Relaxed surfaces of SiGeV2As2 (P-4m2)

Miller indices refer to the conventional cell with roughly a = 3.4 Å, c = 7.5 Å. A slab's termination, or an adsorbate's site, needn't be the most stable one. Unless it was free, the lattice is the bulk crystal's, which may come from another functional.

A (001) slab (4 As, 2 Ge, 2 Si and 4 V atoms), relaxed in r2SCAN:
12
Lattice="3.4335 0 0 0 3.4335 0 0 0 27.851" pbc="T T F"
As 0 1.717 7.316
V 1.717 0 8.29
Si 0 0 10.181
Ge 1.717 1.717 10.198
V 0 1.717 12.115
As 1.717 0 13.102
As 0 1.717 14.749
V 1.717 0 15.736
Si 0 0 17.67
Ge 1.717 1.717 17.653
V 0 1.717 19.561
As 1.717 0 20.535
